Relaxed structures from a DFT study of interstitial H in amorphous In-Ga-Zn oxide (In:Ga:Zn = 1:1:2)

They can include metastable forms and reference structures, such as a clean host or a free molecule. Learned potentials proposed many of the starting structures, and made any amorphous part.

A periodic cell (Ga18HIn18O90Zn36, charge +1), relaxed in HSE06:
163
Lattice="12.7258 0 0 0 12.7258 0 0 0 12.7258" pbc="T T T"
In 3.495 2.195 0.116
O 4.361 4.056 0.146
In 6.58 6.023 0.126
Zn 10.721 7.322 0.102
Ga 0.653 8.857 0.127
Zn 6.227 10.187 0.084
O 7.201 11.786 0.112
O 12.46 1.082 0.335
O 9.891 2.465 0.435
O 9.976 12.232 0.375
Zn 0.732 5.64 0.517
O 7.592 7.822 0.593
O 2.293 8.441 0.747
O 12.356 10.353 0.676
O 12.522 7.375 0.809
Ga 8.287 3.139 1.048
In 0.941 12.155 1.01
O 7.004 1.8 1.154
O 12.268 4.324 1.325
O 2.199 1.206 1.384
O 2.556 5.522 1.431
Zn 3.532 9.736 1.407
Zn 8.49 11.58 1.578
Zn 10.759 0.884 1.654
Zn 0.381 2.534 1.735
O 9.488 9.743 1.665
O 5.52 9.712 1.89
Ga 4.168 4.658 1.995
O 5.585 5.883 2.021
Ga 8.754 8.097 2.044
O 10.208 6.909 2.083
O 2.359 11.008 2.321
Zn 10.656 4.969 2.379
Zn 2.327 7.252 2.361
O 4.336 2.751 2.521
O 8.854 4.077 2.549
In 11.178 10.639 2.533
Zn 3.114 0.077 2.757
Zn 5.941 1.51 2.789
Zn 12.015 7.51 2.754
In 5.644 7.8 2.93
O 12.686 12.096 2.907
O 4.962 12.607 2.854
O 11.644 1.954 2.982
O 9.967 12.247 3.07
Ga 5.749 11.015 3.248
O 3.648 8.226 3.327
O 7.495 11.496 3.304
O 1.394 2.94 3.526
O 0.863 6.763 3.539
O 7.66 7.854 3.467
O 12.018 9.174 3.705
O 3.503 4.801 3.908
Ga 3.197 2.949 3.954
Ga 7.965 3.752 4.098
In 0.927 4.861 4.081
In 1.144 10.799 4.098
Zn 0.257 1.074 4.175
O 7.089 2.125 4.178
O 11.484 4.758 4.218
Ga 8.915 11.649 4.428
O 2.044 0.121 4.468
Zn 10.875 2.873 4.465
O 5.298 10.164 4.764
O 6.954 4.989 4.962
Zn 4.878 5.502 5.031
O 5.551 7.303 5.106
O 9.173 3.056 5.37
In 7.668 6.975 5.369
In 3.914 8.622 5.408
O 9.526 10.232 5.42
O 2.324 9.961 5.631
O 3.332 2.317 5.656
Zn 10.955 5.772 5.743
O 12.552 10.692 5.749
Ga 7.941 1.668 5.808
O 12.007 1.893 5.829
O 9.73 7.238 5.791
In 11.289 9.03 5.785
O 8.822 0.065 5.918
Ga 2.974 0.499 6.009
H 1.561 9.66 6.144
O 1.29 4.729 6.208
Zn 5.672 11.002 6.433
O 12.286 7.152 6.521
O 4.638 12.623 6.558
Zn 10.59 1.053 6.825
Zn 6.465 3.998 6.798
O 2.851 7.251 6.76
O 4.742 4.874 6.872
Ga 1.233 6.489 6.938
O 6.61 2.089 6.981
Zn 12.68 3.283 7.027
In 3.035 3.669 7.269
O 4.551 9.569 7.325
Zn 0.266 11.701 7.301
O 1.831 0.16 7.37
O 11.064 4.478 7.422
O 7.516 7.416 7.449
In 9.217 10.942 7.372
O 8.017 4.806 7.619
O 7.157 10.444 7.625
Zn 9.374 7.688 7.75
Ga 5.379 0.995 7.84
O 11.128 12.212 7.8
O 9.243 1.95 7.931
Zn 6.207 8.719 7.911
O 10.442 9.293 7.958
Ga 9.44 3.765 8.116
Zn 3.933 6.413 8.152
O 4.04 2.093 8.444
O 1.288 2.932 8.378
Zn 11.714 6.097 8.373
In 3.017 10.21 8.459
O 1.006 10.356 8.535
O 0.833 6.172 8.794
In 6.881 5.897 9.013
O 6.325 0.138 9.116
O 3.223 4.846 9.101
O 5.368 7.315 9.067
Zn 8.066 1.002 9.18
In 2.298 1.081 9.216
O 10.333 6.932 9.333
O 8.892 11.863 9.299
Zn 7.011 11.092 9.546
Ga 10.693 12.282 9.583
O 3.396 11.905 9.71
O 6.144 4.121 9.834
O 2.989 8.616 9.835
Zn 11.046 8.931 9.906
Zn 4.394 3.473 9.97
O 9.296 4.068 9.95
In 1.414 4.239 10.089
O 0.606 0.334 10.163
Zn 1.49 7.437 10.234
O 10.719 1.098 10.525
In 0.746 10.915 10.491
O 11.366 10.875 10.521
Ga 9.538 5.772 10.583
O 7.867 6.572 10.742
Zn 7.603 3.438 10.848
In 4.777 8.474 10.81
O 6.696 9.555 10.75
O 2.81 2.574 10.862
O 0.304 8.81 11.008
O 12.573 3.298 11.138
O 7.698 1.485 11.16
Ga 12.396 1.481 11.239
O 1.635 5.832 11.468
Zn 8.131 8.417 11.46
Ga 3.725 11.763 11.512
O 10.026 8.74 11.648
Zn 9.43 0.954 11.941
O 10.56 5.611 12.032
O 4.909 6.859 12.021
O 4.406 10.176 12.131
O 1.973 11.465 12.078
O 4.686 0.54 12.189
Zn 3.391 5.748 12.306
Ga 6.543 0.7 12.437
Zn 11.17 3.828 12.406
Zn 10.566 10.525 12.356
O 7.669 4.348 12.571

A periodic cell (Ga18HIn18O90Zn36, charge +1), relaxed in r2SCAN:
163
Lattice="12.7258 0 0 0 12.7258 0 0 0 12.7258" pbc="T T T"
Zn 6.244 10.161 0.02
In 3.507 2.21 0.139
In 6.557 5.965 0.076
O 7.207 11.784 0.051
O 4.37 4.082 0.248
Zn 10.773 7.281 0.152
Ga 0.664 8.841 0.252
O 12.461 1.03 0.377
O 9.921 2.433 0.439
O 9.986 12.202 0.397
Zn 0.736 5.58 0.578
O 7.604 7.765 0.585
O 2.318 8.425 0.816
O 12.354 10.341 0.755
Ga 8.314 3.128 1.041
O 12.561 7.344 0.989
In 0.966 12.144 1.079
O 7.015 1.806 1.165
O 12.268 4.286 1.345
O 2.219 1.208 1.427
Zn 3.591 9.712 1.438
Zn 8.483 11.56 1.527
O 2.519 5.503 1.594
O 9.505 9.73 1.65
Zn 10.762 0.9 1.669
Zn 0.429 2.514 1.74
O 5.591 9.73 1.859
O 5.597 5.879 2.008
Ga 8.771 8.068 2.027
Ga 4.186 4.667 2.11
O 10.238 6.889 2.135
O 2.442 11.018 2.337
Zn 10.686 4.935 2.376
Zn 2.374 7.248 2.414
O 8.924 4.044 2.536
O 4.413 2.799 2.648
In 11.173 10.632 2.579
O 5.006 12.667 2.746
Zn 3.156 0.109 2.805
Zn 6.011 1.555 2.854
Zn 12.026 7.484 2.891
In 5.703 7.771 2.898
O 11.704 1.929 2.999
O 0.016 12.034 3.017
O 10.032 12.293 3.122
Ga 5.771 11.072 3.174
O 7.523 11.539 3.237
O 3.707 8.306 3.255
O 1.459 2.844 3.535
O 7.703 7.904 3.483
O 11.98 9.161 3.821
O 0.989 6.868 3.895
O 3.422 4.837 4.018
Ga 3.254 2.952 4.066
Ga 8.061 3.735 4.103
In 1.246 10.718 4.117
Zn 0.353 1.075 4.19
O 7.217 2.086 4.226
In 1.027 4.785 4.165
O 11.57 4.788 4.187
Ga 8.88 11.751 4.418
O 2.117 0.019 4.546
Zn 10.962 2.862 4.477
O 5.26 10.375 4.756
O 7.042 4.987 4.894
O 5.54 7.373 5.082
In 3.972 8.815 5.333
O 9.285 3.093 5.404
Zn 4.363 5.852 5.379
In 7.639 6.937 5.363
O 9.519 10.313 5.392
H 11.7 11.537 5.413
O 1.902 9.316 5.454
Zn 10.927 5.724 5.72
Ga 1.314 7.524 5.697
O 12.401 10.959 5.743
O 3.342 2.314 5.754
O 9.726 7.205 5.82
In 11.113 8.991 5.824
Ga 8.03 1.734 5.936
O 12.068 1.842 5.851
O 8.785 0.057 5.974
Ga 3.017 0.516 6.079
O 1.287 4.555 6.201
O 2.954 7.071 6.429
O 12.359 7.331 6.42
Zn 5.696 11.108 6.476
Zn 6.45 4.064 6.587
O 4.71 12.717 6.578
Zn 10.673 1.141 6.936
O 6.637 2.185 7.025
Zn 0.005 3.32 7.025
O 4.779 4.87 6.96
In 2.979 3.799 7.325
O 4.441 9.679 7.269
O 11.082 4.539 7.361
O 7.456 7.448 7.424
In 9.129 10.985 7.375
Zn 0.257 11.754 7.469
O 1.957 12.688 7.459
O 7.981 4.831 7.592
O 7.086 10.44 7.66
Zn 9.301 7.631 7.808
O 11.117 12.234 7.844
Ga 5.4 1.107 7.878
O 9.227 1.993 7.9
Zn 6.103 8.724 7.859
O 10.348 9.313 7.92
Ga 9.449 3.844 8.063
Zn 11.964 6.225 8.143
O 1.271 2.875 8.449
Zn 3.431 6.711 8.382
In 2.89 10.258 8.441
O 4.032 2.149 8.499
O 0.867 10.305 8.605
In 6.718 5.873 8.934
O 5.255 7.354 8.993
O 6.331 0.176 9.131
O 0.78 6.091 9.105
Zn 8.071 1.049 9.202
O 3.201 4.925 9.185
O 10.459 6.948 9.231
In 2.314 1.11 9.279
O 8.85 11.881 9.315
O 2.927 8.427 9.641
Zn 6.961 11.115 9.592
Ga 10.653 12.24 9.632
O 3.376 11.869 9.756
O 9.358 4.076 9.913
Zn 10.99 8.88 9.887
Zn 4.365 3.535 10.004
O 6.116 4.187 10.006
In 1.334 4.294 10.12
O 0.591 0.3 10.181
Zn 1.357 7.396 10.366
O 10.708 1.073 10.549
Ga 9.608 5.813 10.483
O 11.306 10.805 10.546
O 7.903 6.58 10.605
In 0.699 10.901 10.586
Zn 7.676 3.477 10.818
In 4.726 8.46 10.757
O 6.696 9.545 10.762
O 2.809 2.594 10.913
O 7.716 1.516 11.172
O 12.576 3.258 11.221
O 0.322 8.826 11.152
Ga 12.39 1.451 11.276
Zn 8.127 8.359 11.44
O 1.66 5.819 11.632
Ga 3.722 11.752 11.553
O 10.036 8.669 11.673
Zn 9.415 0.918 11.963
O 10.599 5.63 11.978
O 4.887 6.875 12.029
O 4.384 10.123 12.109
O 1.979 11.448 12.139
O 4.685 0.531 12.206
Ga 6.541 0.717 12.438
Zn 11.145 3.837 12.398
Zn 3.403 5.737 12.388
Zn 10.54 10.453 12.405
O 7.759 4.361 12.561

A periodic cell (Ga18HIn18O90Zn36, charge +1), relaxed in HSE06:
163
Lattice="12.7258 0 0 0 12.7258 0 0 0 12.7258" pbc="T T T"
Zn 6.217 10.19 0.022
In 3.486 2.189 0.101
In 6.563 5.971 0.127
Zn 10.78 7.277 0.14
O 7.197 11.795 0.073
O 4.345 4.04 0.277
Ga 0.676 8.854 0.263
O 12.472 1.025 0.377
O 9.913 2.439 0.433
O 9.983 12.2 0.385
Zn 0.75 5.592 0.586
O 7.622 7.748 0.589
O 12.36 10.348 0.764
O 2.313 8.438 0.852
Ga 8.311 3.129 1.04
O 12.563 7.356 0.982
In 0.974 12.152 1.086
O 7.008 1.816 1.164
O 12.263 4.293 1.33
O 2.23 1.217 1.42
Zn 3.59 9.709 1.477
Zn 8.495 11.549 1.531
O 2.532 5.512 1.589
Zn 10.768 0.894 1.658
Zn 0.414 2.526 1.747
O 9.515 9.722 1.656
O 5.59 9.73 1.87
O 5.572 5.885 2.018
Ga 8.777 8.067 2.033
Ga 4.174 4.652 2.12
O 10.238 6.889 2.123
O 2.441 11.037 2.344
Zn 10.681 4.937 2.37
Zn 2.38 7.243 2.432
O 8.918 4.041 2.534
In 11.181 10.626 2.577
O 4.418 2.816 2.707
Zn 3.168 0.121 2.8
O 5.016 12.664 2.774
Zn 6.002 1.567 2.856
Zn 12.023 7.491 2.881
In 5.701 7.77 2.912
O 11.7 1.923 2.999
O 0.019 12.026 3.014
O 10.035 12.273 3.107
Ga 5.782 11.071 3.186
O 7.534 11.518 3.249
O 3.721 8.302 3.263
O 1.449 2.866 3.54
O 7.697 7.887 3.476
O 11.94 9.154 3.823
O 0.981 6.862 3.897
O 3.387 4.855 4.021
Ga 3.236 2.977 4.088
Ga 8.062 3.734 4.101
In 1.26 10.756 4.122
Zn 0.351 1.09 4.197
O 7.228 2.087 4.218
In 1.014 4.792 4.192
O 11.567 4.791 4.183
Ga 8.892 11.755 4.414
O 2.118 0.036 4.547
Zn 10.966 2.865 4.479
O 5.263 10.369 4.762
O 7.06 4.988 4.899
O 5.537 7.376 5.082
In 3.973 8.821 5.33
O 9.281 3.092 5.398
Zn 4.337 5.867 5.38
In 7.633 6.933 5.354
O 1.912 9.322 5.403
O 9.532 10.332 5.4
H 11.707 11.507 5.426
Zn 10.908 5.71 5.721
Ga 1.308 7.55 5.679
O 12.415 10.94 5.746
O 3.32 2.325 5.763
O 9.722 7.203 5.801
In 11.098 8.984 5.813
Ga 8.025 1.738 5.925
O 12.053 1.848 5.856
O 8.796 0.069 5.963
Ga 3.004 0.532 6.088
O 1.278 4.549 6.21
O 2.942 7.097 6.423
O 12.362 7.353 6.415
Zn 5.673 11.11 6.484
Zn 6.435 4.073 6.593
O 4.69 12.72 6.583
Zn 10.65 1.12 6.923
O 4.747 4.859 6.94
O 6.627 2.182 7.001
Zn 12.723 3.313 7.036
In 2.96 3.793 7.327
O 4.432 9.667 7.271
O 11.07 4.544 7.362
O 7.458 7.44 7.399
In 9.124 10.983 7.368
O 1.92 0.028 7.453
Zn 0.272 11.739 7.47
O 7.969 4.827 7.604
O 7.087 10.439 7.65
Zn 9.302 7.621 7.784
Zn 6.11 8.714 7.837
O 11.125 12.228 7.839
Ga 5.399 1.11 7.868
O 9.221 1.996 7.9
O 10.329 9.315 7.903
Ga 9.44 3.843 8.064
Zn 11.978 6.235 8.129
Zn 3.466 6.698 8.371
O 4.027 2.139 8.492
O 1.268 2.885 8.46
In 2.923 10.21 8.498
O 0.913 10.314 8.618
In 6.743 5.878 8.951
O 5.284 7.35 8.997
O 6.335 0.173 9.108
O 0.749 6.082 9.148
Zn 8.071 1.041 9.204
O 3.186 4.92 9.169
O 10.463 6.954 9.212
In 2.304 1.116 9.269
O 8.86 11.875 9.3
Zn 6.969 11.11 9.576
Ga 10.661 12.232 9.619
O 2.964 8.395 9.659
O 3.372 11.854 9.756
O 9.352 4.084 9.908
Zn 10.953 8.891 9.866
Zn 4.365 3.537 9.967
O 6.118 4.188 9.983
In 1.331 4.294 10.122
O 0.606 0.297 10.191
Zn 1.37 7.385 10.388
O 10.719 1.051 10.55
Ga 9.626 5.817 10.463
O 11.321 10.8 10.529
O 7.932 6.59 10.58
In 0.706 10.906 10.588
Zn 7.667 3.493 10.828
In 4.756 8.435 10.771
O 6.695 9.545 10.771
O 2.81 2.585 10.896
O 7.708 1.519 11.173
O 12.584 3.243 11.214
O 0.374 8.847 11.169
Ga 12.396 1.441 11.277
Zn 8.128 8.35 11.448
O 1.681 5.797 11.637
Ga 3.716 11.742 11.551
O 10.04 8.678 11.665
Zn 9.418 0.927 11.957
O 10.597 5.631 11.964
O 4.914 6.841 12.016
O 4.376 10.111 12.091
O 1.974 11.465 12.141
O 4.684 0.523 12.2
Ga 6.539 0.724 12.446
Zn 11.155 3.841 12.382
Zn 3.42 5.714 12.402
Zn 10.561 10.458 12.399
O 7.732 4.365 12.576

A periodic cell (Ga18HIn18O90Zn36, charge +1), relaxed in r2SCAN:
163
Lattice="12.7258 0 0 0 12.7258 0 0 0 12.7258" pbc="T T T"
O 4.391 4.087 0.145
In 6.582 6.01 0.091
Zn 10.732 7.326 0.111
Zn 6.258 10.161 0.087
O 7.208 11.782 0.119
In 3.517 2.212 0.156
Ga 0.663 8.866 0.151
O 12.461 1.09 0.354
O 9.907 2.458 0.45
O 9.987 12.236 0.388
Zn 0.723 5.631 0.536
O 7.577 7.842 0.588
O 2.317 8.439 0.74
O 12.361 10.36 0.691
O 12.532 7.377 0.83
In 0.947 12.159 1.032
Ga 8.3 3.14 1.059
O 7.008 1.803 1.164
O 2.2 1.212 1.415
O 12.277 4.32 1.353
Zn 3.544 9.727 1.447
O 2.552 5.514 1.456
Zn 8.491 11.595 1.586
Zn 10.763 0.894 1.67
Zn 0.406 2.53 1.748
O 9.497 9.754 1.652
O 5.529 9.722 1.888
Ga 4.186 4.671 2.011
O 5.614 5.876 2.023
Ga 8.76 8.104 2.031
O 10.213 6.907 2.089
O 2.376 11.005 2.349
Zn 10.668 4.967 2.395
Zn 2.325 7.258 2.361
O 4.352 2.755 2.518
O 8.874 4.079 2.559
In 11.184 10.646 2.555
Zn 3.119 0.087 2.785
Zn 5.965 1.512 2.809
Zn 12.015 7.497 2.775
O 4.969 12.621 2.832
In 5.654 7.796 2.917
O 12.696 12.109 2.937
O 11.656 1.961 2.992
O 9.966 12.266 3.08
Ga 5.747 11.026 3.25
O 3.643 8.251 3.318
O 7.496 11.506 3.308
O 1.414 2.92 3.544
O 7.676 7.885 3.467
O 0.878 6.789 3.568
O 12.04 9.169 3.715
O 3.514 4.807 3.928
Ga 3.224 2.943 3.976
Ga 7.985 3.75 4.11
In 0.961 4.864 4.074
In 1.156 10.791 4.13
Zn 0.275 1.075 4.186
O 7.115 2.111 4.2
O 11.505 4.759 4.227
Ga 8.917 11.649 4.438
O 2.06 0.117 4.493
Zn 10.89 2.874 4.473
O 5.27 10.198 4.774
O 6.964 4.989 4.958
Zn 4.872 5.512 5.079
O 5.559 7.309 5.09
O 9.201 3.068 5.392
In 7.683 6.979 5.361
In 3.924 8.617 5.42
O 9.512 10.213 5.418
O 3.359 2.33 5.687
Zn 10.963 5.764 5.75
O 2.319 9.956 5.718
Ga 7.979 1.668 5.843
O 12.04 1.895 5.837
O 9.749 7.239 5.802
In 11.285 9.02 5.793
O 12.526 10.717 5.757
O 8.853 0.057 5.939
Ga 2.983 0.516 6.037
O 1.314 4.728 6.216
H 1.546 9.589 6.176
Zn 5.688 11.012 6.446
O 12.288 7.149 6.537
O 4.643 12.624 6.592
Zn 10.635 1.059 6.84
Zn 6.49 3.984 6.779
O 2.852 7.262 6.79
O 4.807 4.883 6.903
Ga 1.235 6.483 6.939
O 6.639 2.081 7.015
Zn 12.721 3.287 7.028
In 3.096 3.736 7.303
O 4.58 9.562 7.335
Zn 0.272 11.7 7.313
O 1.84 0.141 7.396
O 11.091 4.469 7.424
O 7.522 7.414 7.446
In 9.23 10.955 7.381
O 8.045 4.795 7.612
O 7.163 10.463 7.64
Zn 9.374 7.685 7.769
O 11.141 12.211 7.822
Ga 5.389 1.005 7.87
O 9.262 1.937 7.932
Zn 6.241 8.735 7.935
O 10.449 9.29 7.974
Ga 9.466 3.757 8.121
O 1.327 2.949 8.386
Zn 11.707 6.095 8.383
Zn 3.756 6.661 8.421
In 2.993 10.187 8.416
O 4.063 2.119 8.481
O 0.978 10.327 8.548
O 0.829 6.159 8.809
In 6.855 5.873 8.982
O 5.42 7.357 9.109
O 6.325 0.144 9.157
Zn 8.071 1.014 9.186
In 2.316 1.098 9.234
O 3.25 4.91 9.165
O 8.892 11.873 9.322
O 10.332 6.934 9.35
Zn 7.014 11.103 9.576
Ga 10.693 12.292 9.608
O 3.019 8.427 9.692
O 3.374 11.866 9.717
O 6.154 4.114 9.875
Zn 11.05 8.942 9.909
Zn 4.4 3.499 10.032
O 9.325 4.05 9.962
In 1.413 4.253 10.105
O 0.607 0.352 10.172
Zn 1.436 7.426 10.268
O 10.719 1.121 10.535
In 0.75 10.942 10.505
O 11.363 10.879 10.546
Ga 9.532 5.762 10.598
O 7.855 6.561 10.747
Zn 7.631 3.424 10.848
In 4.779 8.496 10.823
O 6.723 9.572 10.773
O 2.815 2.592 10.892
O 0.32 8.827 11.027
O 7.714 1.48 11.169
O 12.572 3.314 11.165
Ga 12.397 1.496 11.258
O 1.616 5.846 11.503
Zn 8.145 8.41 11.451
Ga 3.737 11.768 11.521
O 10.039 8.735 11.654
Zn 9.433 0.947 11.953
O 10.577 5.614 12.041
O 4.887 6.881 12.052
O 4.412 10.168 12.128
O 1.99 11.464 12.103
O 4.691 0.545 12.194
Zn 3.38 5.761 12.318
Ga 6.549 0.699 12.443
Zn 11.166 3.83 12.433
Zn 10.554 10.517 12.38
O 7.715 4.348 12.564

A periodic cell (Ga18HIn18O90Zn36, charge +1), relaxed in HSE06:
163
Lattice="12.7258 0 0 0 12.7258 0 0 0 12.7258" pbc="T T T"
In 3.498 2.194 0.127
In 6.587 6.015 0.121
Zn 10.739 7.325 0.106
Zn 6.218 10.203 0.085
O 7.198 11.797 0.133
O 4.365 4.051 0.167
Ga 0.675 8.876 0.16
O 12.472 1.088 0.353
O 9.9 2.465 0.445
O 9.984 12.234 0.384
Zn 0.732 5.643 0.543
O 7.604 7.81 0.596
O 12.367 10.367 0.696
O 12.536 7.388 0.824
O 2.313 8.444 0.77
In 0.954 12.165 1.038
Ga 8.297 3.14 1.059
O 7.003 1.811 1.163
O 12.268 4.326 1.335
O 2.212 1.211 1.407
O 2.561 5.516 1.452
Zn 3.535 9.707 1.512
Zn 8.498 11.581 1.585
Zn 10.768 0.89 1.665
O 9.502 9.744 1.663
Zn 0.387 2.544 1.753
O 5.529 9.718 1.896
Ga 4.179 4.657 2.018
O 5.592 5.884 2.02
Ga 8.767 8.097 2.041
O 10.22 6.91 2.088
Zn 10.663 4.971 2.393
Zn 2.335 7.242 2.38
O 2.364 11.017 2.356
In 11.188 10.643 2.545
O 4.348 2.76 2.558
O 8.869 4.073 2.56
Zn 3.127 0.087 2.786
Zn 5.949 1.518 2.804
Zn 12.021 7.515 2.767
In 5.658 7.792 2.928
O 12.693 12.104 2.932
O 4.975 12.611 2.859
O 11.654 1.957 2.995
O 9.974 12.251 3.076
O 3.657 8.251 3.319
Ga 5.761 11.019 3.26
O 7.508 11.492 3.313
O 1.406 2.948 3.541
O 7.672 7.869 3.466
O 0.869 6.772 3.557
O 12.024 9.179 3.717
O 3.509 4.821 3.93
Ga 3.208 2.966 3.99
Ga 7.983 3.749 4.11
In 0.938 4.867 4.097
In 1.148 10.811 4.129
Zn 0.272 1.086 4.191
O 7.104 2.121 4.192
O 11.495 4.761 4.229
Ga 8.927 11.647 4.435
O 2.054 0.13 4.493
Zn 10.892 2.876 4.481
O 5.295 10.181 4.779
O 6.979 4.995 4.961
Zn 4.871 5.512 5.088
O 5.556 7.309 5.088
O 9.189 3.05 5.383
In 7.681 6.976 5.358
In 3.929 8.623 5.418
O 9.533 10.229 5.426
O 3.325 2.339 5.692
O 2.331 9.953 5.652
Ga 7.961 1.659 5.817
O 12.029 1.901 5.845
Zn 10.962 5.768 5.757
O 9.744 7.241 5.789
In 11.288 9.024 5.79
O 12.56 10.682 5.775
O 8.843 0.059 5.928
Ga 2.973 0.524 6.038
H 1.569 9.629 6.149
O 1.305 4.742 6.22
O 12.287 7.155 6.535
Zn 5.665 11.018 6.451
O 4.637 12.64 6.58
Zn 10.618 1.056 6.842
Zn 6.495 3.982 6.786
O 2.853 7.265 6.785
O 4.796 4.853 6.893
Ga 1.235 6.496 6.944
O 6.643 2.074 7.004
Zn 12.715 3.29 7.037
In 3.084 3.732 7.303
O 4.562 9.566 7.338
Zn 0.28 11.686 7.325
O 1.827 0.165 7.391
O 11.081 4.473 7.431
O 7.521 7.406 7.429
In 9.222 10.95 7.375
O 8.037 4.794 7.632
O 7.161 10.456 7.634
Zn 9.375 7.678 7.75
O 11.143 12.209 7.815
Ga 5.389 1.007 7.86
Zn 6.236 8.724 7.906
O 9.269 1.942 7.95
O 10.431 9.295 7.965
Ga 9.46 3.757 8.132
O 1.328 2.957 8.389
Zn 11.716 6.093 8.382
Zn 3.761 6.658 8.416
O 4.056 2.11 8.471
In 3.015 10.165 8.473
O 1.014 10.336 8.569
O 0.834 6.171 8.808
In 6.861 5.879 8.993
O 6.324 0.139 9.138
O 5.429 7.354 9.099
Zn 8.067 1.006 9.185
In 2.312 1.095 9.223
O 3.242 4.904 9.151
O 10.336 6.937 9.336
O 8.898 11.868 9.305
Zn 7.019 11.096 9.561
Ga 10.694 12.287 9.594
O 3.046 8.409 9.712
O 3.377 11.866 9.721
O 6.156 4.122 9.867
Zn 11.019 8.952 9.897
Zn 4.403 3.496 9.995
O 9.322 4.061 9.966
In 1.423 4.244 10.108
O 0.623 0.352 10.178
Zn 1.442 7.423 10.283
O 10.731 1.098 10.541
In 0.748 10.947 10.514
O 11.37 10.878 10.531
Ga 9.537 5.775 10.584
O 7.866 6.566 10.732
In 4.806 8.476 10.83
O 6.722 9.571 10.781
O 2.818 2.584 10.876
Zn 7.627 3.44 10.858
O 0.353 8.844 11.043
O 7.707 1.486 11.17
O 12.58 3.303 11.151
Ga 12.404 1.488 11.258
O 1.629 5.828 11.499
Zn 8.142 8.405 11.465
Ga 3.728 11.762 11.524
O 10.04 8.742 11.65
Zn 9.436 0.955 11.951
O 10.573 5.621 12.027
O 4.908 6.851 12.03
O 4.402 10.158 12.101
O 1.981 11.478 12.104
O 4.689 0.538 12.194
Zn 3.392 5.744 12.328
Ga 6.547 0.709 12.446
Zn 11.17 3.837 12.411
Zn 10.573 10.524 12.372
O 7.692 4.351 12.58
